Relaxed structures from a DFT study of the gas-phase oxidative addition PtCl2(CO) + CH3OH → PtH(CH3O)Cl2(CO)

They can include metastable forms and fragments. Learned potentials proposed many of the starting structures.

A free molecule (2 C, 2 Cl, 4 H, 2 O and 1 Pt atoms, singlet), relaxed in ωB97X-D3(BJ):
11
pbc="F F F"
Pt 0.565 0.65 -0.196
C -1.1 -1.472 0.986
H -1.922 -1.287 0.275
H -1.532 -1.735 1.965
H -0.507 -2.322 0.613
O -0.31 -0.314 1.195
C 1.712 1.592 -1.435
O 2.391 2.125 -2.158
Cl 0.254 -0.993 -1.772
Cl 0.976 2.28 1.365
H -0.526 1.477 -0.836

The reactants' complex (2 C, 2 Cl, 4 H, 2 O and 1 Pt atoms, singlet), relaxed in ωB97X-D3(BJ):
11
pbc="F F F"
Pt -0.634 -0.56 0.809
C -2.108 -1.001 1.804
O -3.021 -1.273 2.416
Cl -0.458 -2.615 -0.199
Cl -0.634 1.561 1.669
C 1.137 1.03 -1.183
H 2.148 1.09 -1.612
H 0.377 0.977 -1.976
H 0.945 1.891 -0.534
O 1.066 -0.141 -0.338
H 1.181 -0.959 -0.855
